Relaxed structures from a DFT study of these cases:
- butanal adsorbed on Cu2O(100) with 5.6 bridging OH per nm² (a model of copper's native oxide)
- the reaction butanal → butanal* (bound by its C and its O) on Cu2O(100) with 5.6 bridging OH per nm² (a model of copper's native oxide)
- the reaction butanal → C4H7O* + H* (as an enolate) on Cu2O(100) with 5.6 bridging OH per nm² (a model of copper's native oxide)
- the reaction butanal → C4H7O* + H* (by C-H scission) on Cu2O(100) with 5.6 bridging OH per nm² (a model of copper's native oxide)
- the reaction O-H* + butanal → O-(butanal·H)* on Cu2O(100) with 5.6 bridging OH per nm² (a model of copper's native oxide)

They can include metastable forms and reference structures, such as a clean host or a free molecule. Learned potentials proposed many of the starting structures, and made any amorphous part.

A slab (C4Cu64H24O41), relaxed in r2SCAN+rVV10 with the first 56 atoms held:
133
Lattice="11.9648 0 0 0 11.9648 0 0 0 30" pbc="T T F"
H 2.984 0.804 6.008
H 8.967 0.816 6.012
H 5.975 3.802 6.002
H 11.955 3.81 6.005
H 2.991 6.791 6.003
H 8.97 6.787 6
H -0.001 9.783 6.015
H 5.982 9.79 6.003
O 5.976 2.989 6.521
O 11.957 2.994 6.521
O 2.989 5.976 6.522
O 8.971 5.975 6.521
O 5.98 8.975 6.521
O 11.962 8.967 6.53
O 2.984 11.954 6.526
O 8.966 11.963 6.525
Cu 1.565 0.014 7.71
Cu 4.402 0.014 7.711
Cu 7.549 0.019 7.712
Cu 10.384 0.017 7.71
Cu 1.411 3.013 7.706
Cu 4.558 3.011 7.706
Cu 7.394 3.013 7.707
Cu 10.54 3.014 7.707
Cu 1.57 6.001 7.706
Cu 4.406 5.999 7.708
Cu 7.552 5.999 7.706
Cu 10.388 6.001 7.708
Cu 1.416 8.988 7.714
Cu 4.563 8.997 7.706
Cu 7.397 8.995 7.708
Cu 10.542 8.988 7.713
O 5.975 0.001 8.656
O 2.984 2.988 8.651
O 8.967 2.99 8.653
O 5.98 5.982 8.652
O 11.962 5.983 8.652
O 2.992 8.972 8.655
O 8.968 8.971 8.656
O 11.957 11.963 8.655
Cu 2.983 1.487 9.714
Cu 5.978 1.505 9.71
Cu 8.969 1.488 9.714
Cu 11.958 1.503 9.708
Cu 2.985 4.491 9.708
Cu 5.98 4.481 9.716
Cu 8.97 4.493 9.71
Cu 11.96 4.482 9.714
Cu 2.989 7.469 9.715
Cu 5.978 7.486 9.708
Cu 8.969 7.469 9.718
Cu 11.961 7.485 9.71
Cu 2.986 10.476 9.71
Cu 5.977 10.464 9.717
Cu 8.969 10.476 9.71
Cu 11.958 10.46 9.715
O 0.003 2.987 10.79
O 6.006 2.99 10.791
O 3.011 5.978 10.789
O 8.936 5.978 10.79
O 0.009 8.972 10.793
O 5.97 8.971 10.793
O 2.989 11.961 10.789
O 8.942 11.962 10.788
Cu 1.502 5.959 11.833
Cu 10.455 5.952 11.821
Cu 1.492 0.026 11.852
Cu 10.434 0.011 11.857
Cu 1.511 2.994 11.854
Cu 4.52 3.012 11.868
Cu 7.487 3.003 11.882
Cu 10.489 2.99 11.89
Cu 4.476 5.985 11.898
Cu 7.463 5.982 11.889
Cu 7.465 8.948 11.866
Cu 1.497 8.961 11.878
Cu 4.489 8.95 11.883
Cu 10.485 8.968 11.876
Cu 4.477 11.956 11.866
Cu 7.455 11.956 11.867
O 11.945 0.055 12.897
O 3.019 3.037 12.921
O 11.958 5.918 12.873
O 8.971 8.94 12.922
O 5.965 11.96 12.941
O 8.983 3.003 12.951
O 5.971 5.989 12.965
O 2.993 8.928 12.951
Cu 3.029 1.451 13.847
Cu 0.071 4.303 13.785
Cu 11.962 7.535 13.765
Cu 0.106 10.43 13.804
Cu 8.934 1.425 13.884
Cu 0.04 1.598 13.886
Cu 5.977 1.576 13.877
Cu 5.981 4.419 13.905
Cu 2.86 4.595 13.889
Cu 9.13 4.562 13.909
Cu 2.805 7.367 13.903
Cu 9.128 7.387 13.891
Cu 6.008 7.554 13.914
Cu 6 10.382 13.884
Cu 2.971 10.528 13.859
Cu 8.891 10.52 13.854
O 2.953 0.016 15.005
O 0.105 8.969 14.954
O 8.802 11.95 15.025
O 0.175 2.978 15.124
O 5.938 2.99 15.07
O 2.6 5.97 15.126
O 9.26 5.981 15.072
O 5.977 8.976 15.086
H 1.085 2.918 15.45
H 10.142 5.974 15.493
H 6.739 2.984 15.608
H 6.788 8.987 15.61
H 9.565 11.879 15.613
H 3.736 11.96 15.569
H 3.326 5.994 15.762
H 0.768 5.909 15.997
C 11.266 9.017 16.053
H 11.811 4.725 16.283
O 11.846 5.691 16.336
H 10.924 8.042 16.387
H 11.408 11.07 16.357
C 10.958 10.139 16.709
H 8.861 8.458 17.532
H 9.294 10.937 17.768
C 10.092 10.201 17.931
C 9.466 8.876 18.341
H 10.228 8.135 18.592
H 10.679 10.602 18.767
H 8.824 9.006 19.212

A slab (Cu64H16O40), relaxed in r2SCAN+rVV10 with the first 56 atoms held:
120
Lattice="11.9648 0 0 0 11.9648 0 0 0 30" pbc="T T F"
H 2.984 0.804 6.008
H 8.967 0.816 6.012
H 5.975 3.802 6.002
H 11.955 3.81 6.005
H 2.991 6.791 6.003
H 8.97 6.787 6
H -0.001 9.783 6.015
H 5.982 9.79 6.003
O 5.976 2.989 6.521
O 11.957 2.994 6.521
O 2.989 5.976 6.522
O 8.971 5.975 6.521
O 5.98 8.975 6.521
O 11.962 8.967 6.53
O 2.984 11.954 6.526
O 8.966 11.963 6.525
Cu 1.565 0.014 7.71
Cu 4.402 0.014 7.711
Cu 7.549 0.019 7.712
Cu 10.384 0.017 7.71
Cu 1.411 3.013 7.706
Cu 4.558 3.011 7.706
Cu 7.394 3.013 7.707
Cu 10.54 3.014 7.707
Cu 1.57 6.001 7.706
Cu 4.406 5.999 7.708
Cu 7.552 5.999 7.706
Cu 10.388 6.001 7.708
Cu 1.416 8.988 7.714
Cu 4.563 8.997 7.706
Cu 7.397 8.995 7.708
Cu 10.542 8.988 7.713
O 5.975 0.001 8.656
O 2.984 2.988 8.651
O 8.967 2.99 8.653
O 5.98 5.982 8.652
O 11.962 5.983 8.652
O 2.992 8.972 8.655
O 8.968 8.971 8.656
O 11.957 11.963 8.655
Cu 2.983 1.487 9.714
Cu 5.978 1.505 9.71
Cu 8.969 1.488 9.714
Cu 11.958 1.503 9.708
Cu 2.985 4.491 9.708
Cu 5.98 4.481 9.716
Cu 8.97 4.493 9.71
Cu 11.96 4.482 9.714
Cu 2.989 7.469 9.715
Cu 5.978 7.486 9.708
Cu 8.969 7.469 9.718
Cu 11.961 7.485 9.71
Cu 2.986 10.476 9.71
Cu 5.977 10.464 9.718
Cu 8.969 10.476 9.71
Cu 11.958 10.46 9.715
O 5.981 2.99 10.792
O 11.963 2.989 10.787
O 2.992 5.977 10.787
O 8.97 5.978 10.792
O 5.979 8.971 10.791
O 11.963 8.97 10.791
O 2.975 11.962 10.792
O 8.97 11.962 10.791
Cu 1.49 2.982 11.862
Cu 4.492 2.983 11.868
Cu 7.478 2.992 11.859
Cu 10.477 2.985 11.867
Cu 1.504 5.974 11.863
Cu 4.483 5.975 11.861
Cu 7.481 5.974 11.87
Cu 10.466 5.976 11.861
Cu 1.491 8.968 11.866
Cu 4.492 8.967 11.869
Cu 7.474 8.961 11.86
Cu 10.475 8.963 11.87
Cu 1.485 11.957 11.872
Cu 4.468 11.958 11.866
Cu 7.473 11.957 11.859
Cu 10.457 11.958 11.872
O 2.991 2.979 12.927
O 8.976 2.992 12.926
O 0.004 5.975 12.921
O 5.98 5.976 12.928
O 2.992 8.964 12.93
O 8.973 8.951 12.927
O 5.972 11.957 12.925
O 11.952 11.957 12.938
Cu 2.996 1.408 13.874
Cu 8.967 1.417 13.869
Cu 6.011 1.563 13.878
Cu 11.96 1.566 13.881
Cu 0.017 4.408 13.875
Cu 5.989 4.397 13.866
Cu 3.005 4.552 13.874
Cu 8.996 4.561 13.878
Cu 3.009 7.391 13.875
Cu 8.994 7.384 13.881
Cu 0.014 7.541 13.874
Cu 5.984 7.554 13.866
Cu 6.003 10.385 13.877
Cu 11.963 10.383 13.882
Cu 2.995 10.537 13.875
Cu 8.968 10.527 13.868
O 9.004 11.954 15.041
O 5.991 2.984 15.062
O 11.928 2.991 15.055
O 2.98 5.97 15.058
O 8.96 5.972 15.073
O 5.977 8.966 15.063
O 11.929 8.957 15.055
O 2.965 11.955 15.059
H 0.757 2.981 15.605
H 6.816 3.016 15.562
H 3.788 5.968 15.586
H 9.77 5.972 15.598
H 6.8 8.936 15.568
H 0.758 8.965 15.605
H 3.77 11.954 15.591
H 8.204 11.953 15.579

A slab (C4Cu64H24O41), relaxed in r2SCAN+rVV10 with the first 56 atoms held:
133
Lattice="11.9648 0 0 0 11.9648 0 0 0 30" pbc="T T F"
H 2.984 0.804 6.008
H 8.967 0.816 6.012
H 5.975 3.802 6.002
H 11.955 3.81 6.005
H 2.991 6.791 6.003
H 8.97 6.787 6
H -0.001 9.783 6.015
H 5.982 9.79 6.003
O 5.976 2.989 6.521
O 11.957 2.994 6.521
O 2.989 5.976 6.522
O 8.971 5.975 6.521
O 5.98 8.975 6.521
O 11.962 8.967 6.53
O 2.984 11.954 6.526
O 8.966 11.963 6.525
Cu 1.565 0.014 7.71
Cu 4.402 0.014 7.711
Cu 7.549 0.019 7.712
Cu 10.384 0.017 7.71
Cu 1.411 3.013 7.706
Cu 4.558 3.011 7.706
Cu 7.394 3.013 7.707
Cu 10.54 3.014 7.707
Cu 1.57 6.001 7.706
Cu 4.406 5.999 7.708
Cu 7.552 5.999 7.706
Cu 10.388 6.001 7.708
Cu 1.416 8.988 7.714
Cu 4.563 8.997 7.706
Cu 7.397 8.995 7.708
Cu 10.542 8.988 7.713
O 5.975 0.001 8.656
O 2.984 2.988 8.651
O 8.967 2.99 8.653
O 5.98 5.982 8.652
O 11.962 5.983 8.652
O 2.992 8.972 8.655
O 8.968 8.971 8.656
O 11.957 11.963 8.655
Cu 2.983 1.487 9.714
Cu 5.978 1.505 9.71
Cu 8.969 1.488 9.714
Cu 11.958 1.503 9.708
Cu 2.985 4.491 9.708
Cu 5.98 4.481 9.716
Cu 8.97 4.493 9.71
Cu 11.96 4.482 9.714
Cu 2.989 7.469 9.715
Cu 5.978 7.486 9.708
Cu 8.969 7.469 9.718
Cu 11.961 7.485 9.71
Cu 2.986 10.476 9.71
Cu 5.977 10.464 9.718
Cu 8.969 10.476 9.71
Cu 11.958 10.46 9.715
O 0.001 2.99 10.787
O 5.991 2.99 10.793
O 2.965 5.977 10.791
O 8.99 5.973 10.798
O 0.053 8.972 10.789
O 5.907 8.972 10.785
O 2.993 11.962 10.792
O 8.969 11.962 10.787
Cu 7.431 8.896 11.802
Cu 10.501 8.905 11.816
Cu 7.47 11.95 11.849
Cu 10.471 11.948 11.846
Cu 1.491 2.982 11.862
Cu 4.499 2.985 11.868
Cu 7.485 3.007 11.87
Cu 10.486 3.011 11.873
Cu 1.496 6.002 11.896
Cu 4.46 5.979 11.86
Cu 7.48 5.961 11.856
Cu 10.485 5.977 11.881
Cu 1.499 8.983 11.921
Cu 4.451 8.977 11.909
Cu 1.51 11.958 11.873
Cu 4.486 11.963 11.865
O 8.964 8.783 12.805
O 2.992 2.978 12.922
O 8.989 3.029 12.937
O 5.968 5.978 12.909
O 0.002 11.949 12.916
O 5.985 11.962 12.927
O 0.008 6.036 12.974
O 2.977 8.985 13.01
Cu 8.93 10.402 13.665
Cu 8.99 1.442 13.849
Cu 6.072 10.363 13.842
Cu 3.068 1.423 13.894
Cu 6.033 1.584 13.861
Cu 11.951 1.56 13.86
Cu 0.01 4.438 13.881
Cu 6.007 4.412 13.865
Cu 3.009 4.547 13.875
Cu 8.992 4.566 13.933
Cu 8.966 7.292 13.878
Cu 3.017 7.397 13.922
Cu 6.077 7.529 13.887
Cu 11.832 7.608 13.923
Cu 11.846 10.379 13.861
Cu 3.081 10.563 13.938
O 8.897 11.849 14.806
O 11.93 2.99 15.031
O 6.141 8.957 15.049
O 3.098 0.027 15.105
O 6.026 3 15.058
O 2.989 5.955 15.073
O 11.673 9.025 15.134
O 8.925 5.952 15.153
H 6.862 3.019 15.542
H 6.988 8.998 15.518
H 3.93 0.045 15.595
H 0.765 2.978 15.572
H 3.797 5.945 15.6
H 9.732 5.969 15.681
H 0.481 9.03 15.714
H 10.085 9.829 16.028
H 6.605 11.815 15.957
C 9.308 11.617 16.15
H 10.333 0.039 16.271
O 9.282 10.234 16.403
H 8.381 1.421 16.865
C 6.919 11.797 17.01
C 8.349 0.35 17.1
H 6.894 10.749 17.319
H 5.88 1.68 17.486
H 4.938 0.225 17.815
C 5.945 0.65 17.847
H 8.73 0.239 18.121
H 6.251 0.679 18.895

A slab (Cu64H16O40), relaxed in r2SCAN+rVV10 with the first 56 atoms held:
120
Lattice="11.9648 0 0 0 11.9648 0 0 0 30" pbc="T T F"
H 2.984 0.804 6.008
H 8.967 0.816 6.012
H 5.975 3.802 6.002
H 11.955 3.81 6.005
H 2.991 6.791 6.003
H 8.97 6.787 6
H 5.982 9.79 6.003
H 11.963 9.783 6.015
O 5.976 2.989 6.521
O 11.957 2.994 6.521
O 2.989 5.976 6.522
O 8.971 5.975 6.521
O 5.98 8.975 6.521
O 11.962 8.967 6.53
O 2.984 11.954 6.526
O 8.966 11.963 6.525
Cu 1.565 0.014 7.71
Cu 4.402 0.014 7.711
Cu 7.549 0.019 7.712
Cu 10.384 0.017 7.71
Cu 1.411 3.013 7.706
Cu 4.558 3.011 7.706
Cu 7.394 3.013 7.707
Cu 10.54 3.014 7.707
Cu 1.57 6.001 7.707
Cu 4.406 5.999 7.709
Cu 7.552 5.999 7.706
Cu 10.388 6.001 7.708
Cu 1.416 8.988 7.714
Cu 4.563 8.997 7.707
Cu 7.397 8.995 7.708
Cu 10.542 8.988 7.713
O 5.975 0.001 8.656
O 2.984 2.989 8.651
O 8.967 2.991 8.653
O 5.98 5.982 8.652
O 11.962 5.983 8.652
O 2.992 8.972 8.655
O 8.968 8.971 8.656
O 11.957 11.963 8.655
Cu 2.983 1.487 9.713
Cu 5.978 1.505 9.71
Cu 8.969 1.488 9.714
Cu 11.959 1.503 9.708
Cu 2.985 4.491 9.708
Cu 5.98 4.481 9.716
Cu 8.97 4.493 9.71
Cu 11.96 4.482 9.714
Cu 2.989 7.469 9.715
Cu 5.978 7.486 9.708
Cu 8.969 7.469 9.718
Cu 11.961 7.485 9.71
Cu 2.986 10.476 9.71
Cu 5.977 10.463 9.717
Cu 8.969 10.476 9.71
Cu 11.958 10.46 9.715
O 0.001 2.989 10.788
O 5.97 2.99 10.793
O 2.989 5.977 10.789
O 8.972 5.978 10.792
O 0.001 8.97 10.791
O 5.991 8.97 10.788
O 2.983 11.963 10.791
O 8.961 11.963 10.791
Cu 1.489 2.982 11.868
Cu 4.48 2.988 11.872
Cu 7.463 2.985 11.868
Cu 10.471 2.985 11.859
Cu 1.502 5.975 11.87
Cu 4.481 5.969 11.864
Cu 7.485 5.972 11.87
Cu 10.47 5.98 11.857
Cu 1.5 8.967 11.856
Cu 4.502 8.966 11.863
Cu 7.48 8.967 11.863
Cu 10.478 8.963 11.869
Cu 1.495 11.955 11.87
Cu 4.476 11.96 11.866
Cu 7.475 11.961 11.87
Cu 10.457 11.951 11.858
O 2.981 2.984 12.937
O 8.969 2.987 12.924
O 0 5.98 12.928
O 5.983 5.97 12.927
O 3.001 8.968 12.919
O 8.977 8.964 12.929
O 11.955 11.944 12.924
O 5.977 11.958 12.932
Cu 3.001 1.412 13.882
Cu 9.006 1.414 13.873
Cu 0.003 1.554 13.867
Cu 5.975 1.567 13.877
Cu 0.011 4.405 13.871
Cu 5.992 4.4 13.876
Cu 2.985 4.56 13.879
Cu 9.01 4.557 13.88
Cu 3.014 7.401 13.873
Cu 8.995 7.389 13.869
Cu 6.003 7.543 13.872
Cu 0.031 7.552 13.877
Cu 0.029 10.378 13.879
Cu 5.999 10.383 13.875
Cu 3.011 10.536 13.873
Cu 8.987 10.543 13.864
O 0.071 2.979 15.042
O 5.956 2.984 15.063
O 2.96 5.985 15.054
O 9.004 5.976 15.066
O 0.02 8.965 15.07
O 5.983 8.962 15.057
O 2.962 11.95 15.056
O 8.976 11.957 15.058
H 6.764 2.978 15.591
H 11.247 2.981 15.598
H 3.753 5.971 15.603
H 9.835 6.005 15.557
H 0.841 8.963 15.578
H 6.795 8.962 15.579
H 9.8 11.923 15.561
H 3.753 11.955 15.608

A slab (C4Cu64H24O41), relaxed in r2SCAN+rVV10 with the first 56 atoms held:
133
Lattice="11.9648 0 0 0 11.9648 0 0 0 30" pbc="T T F"
H 2.984 0.804 6.008
H 8.967 0.816 6.012
H 5.975 3.802 6.002
H 11.955 3.81 6.005
H 2.991 6.791 6.003
H 8.97 6.787 6
H -0.001 9.783 6.015
H 5.982 9.79 6.003
O 5.976 2.989 6.521
O 11.957 2.994 6.521
O 2.989 5.976 6.522
O 8.971 5.975 6.521
O 5.98 8.975 6.521
O 11.962 8.967 6.53
O 2.984 11.954 6.526
O 8.966 11.963 6.525
Cu 1.565 0.014 7.71
Cu 4.402 0.014 7.711
Cu 7.549 0.019 7.712
Cu 10.384 0.017 7.71
Cu 1.411 3.013 7.706
Cu 4.558 3.011 7.706
Cu 7.394 3.013 7.707
Cu 10.54 3.014 7.707
Cu 1.57 6.001 7.706
Cu 4.406 5.999 7.708
Cu 7.552 5.999 7.706
Cu 10.388 6.001 7.708
Cu 1.416 8.988 7.714
Cu 4.563 8.997 7.706
Cu 7.397 8.995 7.708
Cu 10.542 8.988 7.713
O 5.975 0.001 8.656
O 2.984 2.988 8.651
O 8.967 2.99 8.653
O 5.98 5.982 8.652
O 11.962 5.983 8.652
O 2.992 8.972 8.655
O 8.968 8.971 8.656
O 11.957 11.963 8.655
Cu 2.983 1.487 9.714
Cu 5.978 1.505 9.71
Cu 8.969 1.488 9.714
Cu 11.958 1.503 9.708
Cu 2.985 4.491 9.708
Cu 5.98 4.481 9.716
Cu 8.97 4.493 9.71
Cu 11.96 4.482 9.714
Cu 2.989 7.469 9.715
Cu 5.978 7.486 9.708
Cu 8.969 7.469 9.718
Cu 11.961 7.485 9.71
Cu 2.986 10.476 9.71
Cu 5.977 10.464 9.717
Cu 8.969 10.476 9.71
Cu 11.958 10.46 9.715
O 5.954 2.992 10.789
O 11.961 2.991 10.782
O 2.931 5.977 10.795
O 9.044 5.976 10.801
O 5.911 8.97 10.781
O 11.937 8.971 10.795
O 3.037 11.963 10.787
O 9.016 11.96 10.786
Cu 7.461 2.975 11.842
Cu 10.46 2.967 11.844
Cu 7.52 5.951 11.84
Cu 7.416 8.927 11.825
Cu 10.533 11.936 11.836
Cu 4.54 0.005 11.85
Cu 1.471 2.993 11.879
Cu 4.468 3.011 11.872
Cu 4.434 5.97 11.855
Cu 10.537 6.028 11.901
Cu 1.472 6.057 11.92
Cu 10.427 8.923 11.853
Cu 1.437 8.991 11.913
Cu 4.431 8.961 11.872
Cu 1.553 11.929 11.862
Cu 7.524 11.954 11.856
O 6.036 0.002 12.927
O 8.958 2.937 12.902
O 2.972 3.026 12.941
O 5.978 5.955 12.856
O 8.903 8.868 12.891
O 0.062 11.859 12.908
O 0.025 6.18 13.046
O 2.951 8.99 12.963
Cu 11.704 10.161 13.69
Cu 11.893 1.497 13.793
Cu 6.052 4.416 13.849
Cu 9.09 4.503 13.848
Cu 11.924 4.489 13.799
Cu 9.067 7.301 13.85
Cu 6.018 7.502 13.836
Cu 6.048 10.366 13.837
Cu 8.994 10.468 13.802
Cu 9.04 1.362 13.854
Cu 3.18 1.458 13.87
Cu 6.07 1.592 13.855
Cu 2.869 4.602 13.876
Cu 2.924 7.41 13.895
Cu 11.858 7.85 13.945
Cu 3.266 10.568 13.857
O 11.718 2.984 14.859
O 3.362 0.034 15.03
O 6.063 3.012 15.047
O 9.225 5.899 15.049
O 6.03 8.927 15.006
O 9.052 11.876 14.982
O 2.772 6.004 15.114
H 10.126 5.867 15.411
H 4.227 0.074 15.457
H 6.891 3.018 15.545
H 6.843 8.918 15.526
H 9.9 11.82 15.481
H 0.362 2.964 15.606
C 11.811 9.197 15.563
H 1.386 10.766 15.552
H 3.551 5.983 15.684
C 0.304 10.591 15.702
H 0.702 8.541 15.803
H 1.112 5.954 15.883
H 10.163 7.896 16.107
H 9.785 9.604 16.146
O 11.558 11.545 16.08
O 0.172 5.944 16.161
C 10.566 8.873 16.38
H 0.185 5.929 17.123
C 10.859 8.904 17.879
H 11.646 8.19 18.134
H 11.191 9.895 18.189
H 9.97 8.645 18.457

A slab (C4Cu64H24O41), relaxed in r2SCAN+rVV10 with the first 56 atoms held:
133
Lattice="11.9648 0 0 0 11.9648 0 0 0 30" pbc="T T F"
H 2.984 0.804 6.008
H 8.967 0.816 6.012
H 5.975 3.802 6.002
H 11.955 3.81 6.005
H 2.991 6.791 6.003
H 8.97 6.787 6
H 5.982 9.79 6.003
H 11.963 9.783 6.015
O 5.976 2.989 6.521
O 11.957 2.994 6.521
O 2.989 5.976 6.522
O 8.971 5.975 6.521
O 5.98 8.975 6.521
O 11.962 8.967 6.53
O 2.984 11.954 6.526
O 8.966 11.963 6.525
Cu 1.565 0.014 7.71
Cu 4.402 0.014 7.711
Cu 7.549 0.019 7.712
Cu 10.384 0.017 7.71
Cu 1.411 3.013 7.706
Cu 4.558 3.011 7.706
Cu 7.394 3.013 7.707
Cu 10.54 3.014 7.707
Cu 1.57 6.001 7.707
Cu 4.406 5.999 7.709
Cu 7.552 5.999 7.706
Cu 10.388 6.001 7.708
Cu 1.416 8.988 7.714
Cu 4.563 8.997 7.707
Cu 7.397 8.995 7.708
Cu 10.542 8.988 7.713
O 5.975 0.001 8.656
O 2.984 2.989 8.651
O 8.967 2.991 8.653
O 5.98 5.982 8.652
O 11.962 5.983 8.652
O 2.992 8.972 8.655
O 8.968 8.971 8.656
O 11.957 11.963 8.655
Cu 2.983 1.487 9.713
Cu 5.978 1.505 9.71
Cu 8.969 1.488 9.714
Cu 11.959 1.503 9.708
Cu 2.985 4.491 9.708
Cu 5.98 4.481 9.716
Cu 8.97 4.493 9.71
Cu 11.96 4.482 9.714
Cu 2.989 7.469 9.715
Cu 5.978 7.486 9.708
Cu 8.969 7.469 9.718
Cu 11.961 7.485 9.71
Cu 2.986 10.476 9.71
Cu 5.977 10.463 9.717
Cu 8.969 10.476 9.71
Cu 11.958 10.46 9.715
O 0.002 2.989 10.787
O 5.967 2.99 10.793
O 2.96 5.977 10.79
O 8.963 5.978 10.792
O 0.015 8.971 10.791
O 6.019 8.971 10.789
O 2.991 11.963 10.792
O 8.965 11.962 10.788
Cu 1.525 8.969 11.845
Cu 4.489 -0.001 11.859
Cu 1.485 2.998 11.875
Cu 4.481 2.993 11.877
Cu 7.468 2.981 11.856
Cu 10.48 2.992 11.866
Cu 1.473 5.975 11.876
Cu 4.457 5.973 11.854
Cu 7.462 5.969 11.855
Cu 10.449 5.986 11.877
Cu 4.531 8.967 11.862
Cu 7.515 8.964 11.863
Cu 10.51 8.954 11.895
Cu 10.46 11.949 11.856
Cu 1.5 11.957 11.867
Cu 7.483 11.959 11.874
O 2.982 3.003 12.943
O 8.973 2.973 12.914
O 5.956 5.967 12.914
O 11.942 6.004 12.944
O 3.029 8.969 12.914
O 9.005 8.95 12.946
O 11.957 11.939 12.919
O 5.983 11.961 12.935
Cu 0.188 7.606 13.828
Cu 3.032 1.421 13.873
Cu 9 1.405 13.866
Cu 0.032 1.546 13.864
Cu 6.006 1.572 13.879
Cu 0.015 4.424 13.89
Cu 5.994 4.396 13.867
Cu 8.9 4.538 13.871
Cu 3.005 4.58 13.887
Cu 3.051 7.392 13.864
Cu 8.885 7.356 13.857
Cu 6.023 7.543 13.858
Cu 0.142 10.38 13.876
Cu 6.038 10.383 13.872
Cu 3.077 10.548 13.854
Cu 9.01 10.537 13.87
O 0.003 2.967 15.035
O 8.787 5.949 15.046
O 5.985 2.987 15.069
O 3.045 5.996 15.088
O 0.364 8.984 15.077
O 6.051 8.959 15.053
O 3.068 11.958 15.052
O 9.009 11.956 15.059
H 1.296 9.028 15.34
H 3.904 0.008 15.536
H 9.844 0.003 15.542
H 3.898 5.98 15.542
H 6.897 8.945 15.52
H 0.804 2.976 15.571
H 6.81 3 15.569
H 9.59 5.958 15.599
H 9.782 8.498 16.04
O 11.301 6.02 16.246
H 1.163 6.691 16.719
C 0.071 6.73 16.903
C 9.571 8.843 17.057
H 8.493 8.989 17.155
H 10.052 9.818 17.172
H 0.164 8.577 17.902
H 9.569 6.893 17.98
C 11.583 7.632 18.006
C 10.08 7.853 18.098
H 0.017 7.175 18.924
H 9.837 8.218 19.099
